Relaxed structures from a DFT study of one Mn atom on free-standing monolayer 1H-WSe2 with a vacancy of one W and all its six Se neighbours

They can include metastable forms and reference structures, such as a clean host or a free molecule. Learned potentials proposed many of the starting structures, and made any amorphous part.

A slab (MnSe48W26, net moment 1 μB), relaxed in r2SCAN+rVV10:
75
Lattice="14.8463 8.5715 0 -14.8463 8.5715 0 0 0 17" pbc="T T F"
Se -1.618 4.64 6.844
Se 1.577 4.642 6.845
Se 8.231 4.766 6.845
Se -10.05 7.637 6.844
Se -6.636 7.61 6.846
Se -3.301 7.611 6.846
Se -0.021 7.618 6.845
Se 3.261 7.612 6.846
Se 6.596 7.61 6.846
Se 10.01 7.638 6.844
Se -4.97 10.499 6.847
Se 4.929 10.499 6.846
Se 6.575 13.337 6.845
Se -3.241 13.442 6.844
Se 3.2 13.441 6.844
Se 2.975 1.731 6.855
Se -4.916 4.699 6.852
Se 4.875 4.699 6.852
Se 11.834 10.301 6.855
Se -8.351 10.465 6.851
Se 8.311 10.465 6.852
Se -1.64 10.557 6.852
Se 1.599 10.557 6.852
Se -0.02 13.688 6.855
W -1.377 2.755 8.5
W 1.34 2.757 8.5
W 4.785 2.776 8.5
W -6.597 5.689 8.5
W -3.28 5.672 8.5
W -0.021 5.671 8.5
W 3.24 5.673 8.5
W 6.556 5.689 8.5
W 9.916 5.74 8.5
W -11.801 8.371 8.5
W 11.763 8.371 8.5
W -8.326 8.562 8.5
W -4.969 8.573 8.5
W -1.657 8.606 8.5
W 1.616 8.606 8.5
W 4.929 8.573 8.5
W 8.285 8.562 8.5
Mn 14.828 8.574 8.498
W 10.022 11.347 8.5
W -6.654 11.426 8.5
W 6.613 11.426 8.5
W -3.301 11.486 8.5
W 3.26 11.487 8.5
W -0.02 11.597 8.5
W 4.889 14.311 8.5
W -1.728 14.59 8.5
W 1.689 14.591 8.5
Se 2.975 1.731 10.145
Se -4.916 4.699 10.148
Se 4.875 4.699 10.148
Se 11.834 10.301 10.145
Se -8.351 10.465 10.148
Se 8.311 10.465 10.148
Se -1.64 10.557 10.148
Se 1.6 10.557 10.148
Se -0.02 13.688 10.145
Se -1.618 4.64 10.155
Se 1.577 4.642 10.155
Se 8.231 4.766 10.155
Se -10.049 7.637 10.156
Se -6.636 7.61 10.154
Se -3.301 7.611 10.154
Se -0.021 7.618 10.155
Se 3.261 7.612 10.154
Se 6.596 7.61 10.154
Se 10.011 7.638 10.156
Se -4.97 10.499 10.153
Se 4.93 10.499 10.154
Se 6.575 13.337 10.155
Se -3.241 13.442 10.155
Se 3.2 13.441 10.156

A slab (MnSe48W26, net moment 3 μB), relaxed in r2SCAN+rVV10:
75
Lattice="14.8463 8.5715 0 -14.8463 8.5715 0 0 0 17" pbc="T T F"
Se 1.573 4.648 6.848
Se -10.038 7.638 6.836
Se -6.633 7.612 6.847
Se 3.261 7.609 6.849
Se -4.967 10.5 6.848
Se 4.93 10.495 6.847
Se 6.579 13.334 6.84
Se -3.246 13.442 6.849
Se 3.203 13.431 6.836
Se 2.989 1.738 6.862
Se -1.624 4.632 6.858
Se -4.915 4.699 6.857
Se 4.88 4.704 6.855
Se 8.234 4.771 6.85
Se -3.302 7.609 6.851
Se -0.024 7.612 6.851
Se 6.598 7.612 6.851
Se 10.015 7.648 6.858
Se 11.835 10.301 6.856
Se -8.344 10.47 6.854
Se 1.598 10.548 6.854
Se 8.312 10.464 6.856
Se -1.642 10.552 6.855
Se -0.018 13.673 6.861
W -1.394 2.747 8.519
W 1.35 2.758 8.498
W 4.789 2.779 8.497
W -6.599 5.691 8.5
W -3.283 5.675 8.508
W -0.025 5.67 8.507
W 3.241 5.672 8.504
W 6.559 5.692 8.508
W 9.916 5.743 8.507
W -11.788 8.362 8.49
W 11.762 8.393 8.519
W -8.325 8.562 8.497
W -4.969 8.575 8.503
W -1.659 8.602 8.508
W 1.615 8.601 8.502
W 4.928 8.573 8.503
W 8.281 8.563 8.508
Mn 14.821 8.577 8.496
W -6.649 11.429 8.501
W 6.611 11.426 8.5
W 10.012 11.353 8.513
W -3.3 11.485 8.504
W 3.261 11.485 8.497
W -0.02 11.592 8.497
W 4.891 14.309 8.493
W -1.719 14.582 8.498
W 1.703 14.586 8.49
Se 2.978 1.722 10.143
Se -8.35 10.466 10.147
Se 1.599 10.556 10.147
Se -0.01 13.691 10.144
Se -1.624 4.646 10.164
Se 1.583 4.639 10.157
Se -4.924 4.705 10.154
Se 4.876 4.699 10.151
Se 8.231 4.767 10.162
Se -10.049 7.631 10.153
Se -6.639 7.613 10.154
Se -3.305 7.614 10.161
Se -0.021 7.617 10.162
Se 3.26 7.61 10.157
Se 6.592 7.612 10.161
Se 10.003 7.64 10.164
Se 11.809 10.316 10.151
Se -4.969 10.5 10.157
Se 4.926 10.5 10.154
Se 8.302 10.468 10.155
Se -1.639 10.557 10.151
Se 6.571 13.34 10.152
Se -3.233 13.438 10.156
Se 3.204 13.443 10.153
